Relaxed structures from a DFT study of MoCl adsorbed on Mo(110) precovered with 14.3 Si per nm²

They can include metastable forms and reference structures, such as a clean host or a free molecule. Learned potentials proposed many of the starting structures, and made any amorphous part.

A slab (ClMo65Si16), relaxed in rev-vdW-DF2 with the first 32 atoms held:
82
Lattice="10.9074 0 0 -3.6358 10.2836 0 0 0 25" pbc="T T F"
Mo 0 0 6
Mo 2.727 0 6
Mo 5.454 0 6
Mo 8.181 0 6
Mo -0.909 2.571 6
Mo 1.818 2.571 6
Mo 4.545 2.571 6
Mo 7.272 2.571 6
Mo -1.818 5.142 6
Mo 0.909 5.142 6
Mo 3.636 5.142 6
Mo 6.363 5.142 6
Mo -2.727 7.713 6
Mo 0 7.713 6
Mo 2.727 7.713 6
Mo 5.454 7.713 6
Mo 0.909 1.285 8.226
Mo 3.636 1.285 8.226
Mo 6.363 1.285 8.226
Mo 9.089 1.285 8.226
Mo 0 3.856 8.226
Mo 2.727 3.856 8.226
Mo 5.454 3.856 8.226
Mo 8.181 3.856 8.226
Mo -0.909 6.427 8.226
Mo 1.818 6.427 8.226
Mo 4.545 6.427 8.226
Mo 7.272 6.427 8.226
Mo -1.818 8.998 8.226
Mo 0.909 8.998 8.226
Mo 3.636 8.998 8.226
Mo 6.363 8.998 8.226
Mo 5.432 0.013 10.437
Mo 8.17 0.005 10.448
Mo 0.918 5.137 10.441
Mo 6.367 5.143 10.45
Mo -0.015 7.71 10.426
Mo 2.724 7.718 10.42
Mo 5.447 7.704 10.439
Mo 8.18 7.707 10.436
Mo 2.707 0.008 10.463
Mo 10.891 0.002 10.46
Mo -0.9 2.559 10.466
Mo 1.823 2.566 10.466
Mo 4.537 2.563 10.453
Mo 7.284 2.583 10.478
Mo -1.803 5.133 10.462
Mo 3.653 5.139 10.452
Mo 1.807 6.456 12.554
Mo -1.848 8.976 12.636
Mo 0.868 8.986 12.626
Mo 3.587 9.009 12.602
Mo 9.075 1.246 12.698
Mo 0.904 1.289 12.724
Mo 3.615 1.283 12.711
Mo 6.33 1.29 12.67
Mo 0.034 3.861 12.672
Mo 2.771 3.884 12.692
Mo 5.479 3.872 12.662
Mo 8.223 3.878 12.698
Mo -0.93 6.424 12.728
Mo 7.287 6.398 12.655
Mo 4.574 6.47 12.724
Mo 6.356 8.951 12.678
Si -0.692 2.292 14.738
Si 7.465 2.52 14.701
Si 1.563 5.111 14.73
Si 2.337 0.063 14.814
Si 5.092 0.126 14.751
Si 7.678 0.108 14.78
Si 2.095 2.491 14.835
Si 4.702 2.651 14.769
Si 3.96 5.196 14.829
Si 6.128 7.357 14.822
Si 1.371 7.685 14.82
Si 7.062 10.151 14.8
Si 3.803 7.884 14.934
Si -0.978 7.958 14.938
Si 8.49 6.128 14.99
Si -0.673 4.594 15.097
Mo 6.377 4.814 15.1
Cl 6.524 4.623 17.424

A slab (ClMo65Si16), relaxed in rev-vdW-DF2 with the first 32 atoms held:
82
Lattice="10.9074 0 0 -3.6358 10.2836 0 0 0 25" pbc="T T F"
Mo 0 0 6
Mo 2.727 0 6
Mo 5.454 0 6
Mo 8.181 0 6
Mo -0.909 2.571 6
Mo 1.818 2.571 6
Mo 4.545 2.571 6
Mo 7.272 2.571 6
Mo -1.818 5.142 6
Mo 0.909 5.142 6
Mo 3.636 5.142 6
Mo 6.363 5.142 6
Mo -2.727 7.713 6
Mo 0 7.713 6
Mo 2.727 7.713 6
Mo 5.454 7.713 6
Mo 0.909 1.285 8.226
Mo 3.636 1.285 8.226
Mo 6.363 1.285 8.226
Mo 9.089 1.285 8.226
Mo 0 3.856 8.226
Mo 2.727 3.856 8.226
Mo 5.454 3.856 8.226
Mo 8.181 3.856 8.226
Mo -0.909 6.427 8.226
Mo 1.818 6.427 8.226
Mo 4.545 6.427 8.226
Mo 7.272 6.427 8.226
Mo -1.818 8.998 8.226
Mo 0.909 8.998 8.226
Mo 3.636 8.998 8.226
Mo 6.363 8.998 8.226
Mo -1.787 5.132 10.42
Mo 3.628 5.148 10.446
Mo 6.348 5.143 10.419
Mo -2.72 7.71 10.424
Mo 0.01 7.684 10.418
Mo 5.436 7.73 10.437
Mo 2.725 0.022 10.452
Mo 8.171 0.004 10.505
Mo 10.894 0.018 10.461
Mo 1.816 2.564 10.48
Mo 4.551 2.588 10.465
Mo 7.278 2.573 10.456
Mo 9.997 2.556 10.478
Mo 0.92 5.127 10.456
Mo 2.732 7.715 10.462
Mo 1.816 10.279 10.453
Mo 7.306 6.413 12.541
Mo 6.322 1.292 12.649
Mo 8.145 3.884 12.6
Mo -1.776 8.951 12.612
Mo 0.892 8.971 12.584
Mo 3.626 1.309 12.729
Mo -0.008 3.824 12.678
Mo 2.713 3.852 12.673
Mo 5.419 3.895 12.693
Mo -0.9 6.406 12.664
Mo 1.834 6.439 12.658
Mo 4.578 6.468 12.684
Mo 6.386 8.977 12.655
Mo 0.879 1.232 12.75
Mo 9.061 1.248 12.831
Mo 3.679 9.029 12.822
Si 5.054 0.062 14.667
Si 6.899 2.975 14.652
Si 1.019 5.093 14.748
Si 3.569 5.267 14.721
Si 6.279 7.221 14.661
Si 1.638 2.672 14.819
Si 9.363 3.673 14.842
Si 8.466 5.902 14.815
Si -3.018 9.39 14.794
Si 2.618 0.401 14.914
Si 4.277 2.956 14.883
Si -1.018 7.824 14.877
Si 1.388 7.838 14.866
Si 7.294 0.689 15.01
Si 10.345 1.486 15.087
Si 3.805 7.655 15.073
Mo 5.546 9.496 15.402
Cl 5.687 9.317 17.718

A slab (ClMo65Si16), relaxed in rev-vdW-DF2 with the first 32 atoms held:
82
Lattice="10.9074 0 0 -3.6358 10.2836 0 0 0 25" pbc="T T F"
Mo 0 0 6
Mo 2.727 0 6
Mo 5.454 0 6
Mo 8.181 0 6
Mo -0.909 2.571 6
Mo 1.818 2.571 6
Mo 4.545 2.571 6
Mo 7.272 2.571 6
Mo -1.818 5.142 6
Mo 0.909 5.142 6
Mo 3.636 5.142 6
Mo 6.363 5.142 6
Mo -2.727 7.713 6
Mo 0 7.713 6
Mo 2.727 7.713 6
Mo 5.454 7.713 6
Mo 0.909 1.285 8.226
Mo 3.636 1.285 8.226
Mo 6.363 1.285 8.226
Mo 9.089 1.285 8.226
Mo 0 3.856 8.226
Mo 2.727 3.856 8.226
Mo 5.454 3.856 8.226
Mo 8.181 3.856 8.226
Mo -0.909 6.427 8.226
Mo 1.818 6.427 8.226
Mo 4.545 6.427 8.226
Mo 7.272 6.427 8.226
Mo -1.818 8.998 8.226
Mo 0.909 8.998 8.226
Mo 3.636 8.998 8.226
Mo 6.363 8.998 8.226
Mo 10.897 0.02 10.447
Mo 0.918 5.14 10.44
Mo 6.35 5.141 10.42
Mo -1.799 5.15 10.431
Mo 0.001 7.692 10.429
Mo 2.738 7.722 10.443
Mo 5.443 7.722 10.427
Mo 8.175 7.705 10.417
Mo 2.733 0.001 10.458
Mo 8.181 0.016 10.486
Mo 1.815 2.564 10.472
Mo 4.541 2.565 10.492
Mo 7.269 2.571 10.462
Mo 9.99 2.572 10.478
Mo 3.65 5.133 10.451
Mo 1.81 10.275 10.459
Mo 6.344 1.274 12.636
Mo 8.133 3.913 12.606
Mo 1.846 6.431 12.624
Mo 7.28 6.44 12.589
Mo -1.79 8.965 12.588
Mo 6.385 9.02 12.602
Mo 0.936 1.244 12.676
Mo 2.69 3.841 12.656
Mo -0.026 3.881 12.699
Mo 5.423 3.87 12.743
Mo -0.923 6.439 12.69
Mo 4.608 6.452 12.67
Mo 0.912 8.948 12.652
Mo 3.628 8.985 12.704
Mo 3.651 1.254 12.823
Mo 9.119 1.304 12.859
Si 7.319 2.585 14.621
Si 3.803 4.996 14.677
Si 1.169 5.084 14.725
Si 6.314 7.565 14.712
Si 1.668 10.277 14.722
Si 7.758 0.051 14.788
Si 0.135 2.415 14.815
Si 6.864 10.243 14.828
Si 2.491 2.389 14.925
Si 4.917 2.569 14.918
Si 9.251 4.021 14.905
Si 8.411 6.245 14.923
Si 1.464 7.677 14.915
Si -0.873 7.976 14.863
Si -1.58 10.269 14.861
Si 3.939 7.477 14.985
Mo 9.103 1.661 16.083
Cl 9.084 1.739 18.345
